Relaxed surfaces of Zr2GaCo3 (P63/mmc)

Miller indices refer to the conventional cell with roughly a = 5.0 Å, c = 8.0 Å. A slab's termination, or an adsorbate's site, needn't be the most stable one. Unless it was free, the lattice is the bulk crystal's, which may come from another functional.

A (10-12) slab (18 Co, 6 Ga and 12 Zr atoms), relaxed in RPBE:
36
Lattice="5.1107 0 0 0 11.8135 0 0 0 23.5275" pbc="T T F"
Zr 0 3.107 7.771
Co 1.259 11.798 8.253
Co 3.851 11.798 8.253
Zr 2.555 9.262 8.413
Co 0 5.433 8.642
Ga 0 7.785 8.595
Ga 2.555 1.984 8.716
Zr 2.555 6.097 9.288
Co 0 10.11 9.252
Co 1.245 3.676 9.862
Co 3.865 3.676 9.862
Zr 0 1.147 10.15
Zr 2.555 11.288 10.507
Co 1.324 8.463 10.696
Co 3.787 8.463 10.696
Zr 0 5.921 11.137
Co 2.555 2.031 11.386
Ga 2.555 4.455 11.764
Ga 0 10.361 11.764
Co 2.555 6.878 12.141
Zr 0 2.988 12.39
Co 1.324 0.446 12.831
Co 3.787 0.446 12.831
Zr 2.555 9.435 13.021
Zr 0 7.762 13.378
Co 1.245 5.233 13.665
Co 3.865 5.233 13.665
Zr 2.555 2.812 14.239
Co 0 10.613 14.275
Ga 2.555 6.925 14.811
Ga 0 1.124 14.932
Co 0 3.476 14.885
Zr 2.555 11.461 15.115
Co 1.259 8.924 15.275
Co 3.851 8.924 15.275
Zr 0 5.802 15.756

A (10-12) slab with N added as an adsorbate (18 Co, 6 Ga, 1 N and 12 Zr atoms), relaxed in RPBE with the first 21 atoms held:
37
Lattice="5.1107 0 0 0 11.8135 0 0 0 23.5275" pbc="T T F"
Zr 0 3.107 6.521
Co 1.259 11.798 7.003
Co 3.851 11.798 7.003
Zr 2.555 9.262 7.163
Ga 0 7.785 7.345
Co 0 5.433 7.392
Ga 2.555 1.984 7.466
Zr 2.555 6.097 8.038
Co 0 10.11 8.002
Co 1.245 3.676 8.612
Co 3.865 3.676 8.612
Zr 0 1.147 8.9
Zr 2.555 11.288 9.257
Co 1.324 8.463 9.446
Co 3.787 8.463 9.446
Zr 0 5.921 9.887
Co 2.555 2.031 10.136
Ga 2.555 4.455 10.514
Ga 0 10.361 10.514
Co 2.555 6.878 10.891
Zr 0 2.988 11.14
Co 1.343 0.431 11.52
Co 3.789 0.457 11.52
Zr 2.547 9.462 11.745
Zr 5.081 7.789 12.092
Co 1.17 5.341 12.377
Co 3.791 5.228 12.469
Co 5.094 10.63 13.018
Zr 2.543 3.005 13.285
Ga 2.515 7.033 13.477
Ga 0.048 1.166 13.578
Co 0.054 3.509 13.639
Zr 2.61 11.488 13.812
Co 1.342 9.038 14.024
Co 3.961 8.86 14.053
N 3.701 4.473 14.347
Zr 5.053 5.97 14.622

A (10-12) slab with N added as an adsorbate (18 Co, 6 Ga, 1 N and 12 Zr atoms), relaxed in RPBE with the first 21 atoms held:
37
Lattice="5.1107 0 0 0 11.8135 0 0 0 23.5275" pbc="T T F"
Zr 0 3.107 6.521
Co 1.259 11.798 7.003
Co 3.851 11.798 7.003
Zr 2.555 9.262 7.163
Ga 0 7.785 7.345
Co 0 5.433 7.392
Ga 2.555 1.984 7.466
Zr 2.555 6.097 8.038
Co 0 10.11 8.002
Co 1.245 3.676 8.612
Co 3.865 3.676 8.612
Zr 0 1.147 8.9
Zr 2.555 11.288 9.257
Co 1.324 8.463 9.446
Co 3.787 8.463 9.446
Zr 0 5.921 9.887
Co 2.555 2.031 10.136
Ga 2.555 4.455 10.514
Ga 0 10.361 10.514
Co 2.555 6.878 10.891
Zr 0 2.988 11.14
Co 1.317 0.443 11.589
Co 3.796 0.444 11.589
Zr 2.555 9.442 11.755
Zr 5.11 7.733 12.211
Co 1.232 5.226 12.428
Co 3.877 5.226 12.428
Zr 2.556 2.799 12.954
Co 0.002 10.666 13.007
Ga 2.553 6.951 13.461
Co 0 3.455 13.558
Ga 0.004 1.142 13.701
Zr 2.562 11.502 13.886
Co 1.329 9.013 14.162
Co 3.772 9.013 14.162
Zr 5.108 5.82 14.62
N 5.106 7.837 14.582

A (10-12) slab with N added as an adsorbate (18 Co, 6 Ga, 1 N and 12 Zr atoms), relaxed in RPBE with the first 21 atoms held:
37
Lattice="5.1107 0 0 0 11.8135 0 0 0 23.5275" pbc="T T F"
Zr 0 3.107 6.521
Co 1.259 11.798 7.003
Co 3.851 11.798 7.003
Zr 2.555 9.262 7.163
Ga 0 7.785 7.345
Co 0 5.433 7.392
Ga 2.555 1.984 7.466
Zr 2.555 6.097 8.038
Co 0 10.11 8.002
Co 1.245 3.676 8.612
Co 3.865 3.676 8.612
Zr 0 1.147 8.9
Zr 2.555 11.288 9.257
Co 1.324 8.463 9.446
Co 3.787 8.463 9.446
Zr 0 5.921 9.887
Co 2.555 2.031 10.136
Ga 2.555 4.455 10.514
Ga 0 10.361 10.514
Co 2.555 6.878 10.891
Zr 0 2.988 11.14
Co 1.391 0.418 11.502
Co 3.844 0.45 11.465
Zr 2.563 9.539 11.854
Zr 5.108 7.779 12.133
Co 1.193 5.228 12.425
Co 3.84 5.231 12.423
Co 0.044 10.574 12.992
Zr 2.478 2.942 13.076
Ga 2.54 6.941 13.543
Ga 0.427 1.017 13.665
Co 4.945 3.364 13.743
Zr 2.992 11.718 13.98
Co 1.246 8.919 14.053
Co 3.837 8.931 14.059
N 3.816 1.843 14.317
Zr 5.1 5.765 14.494
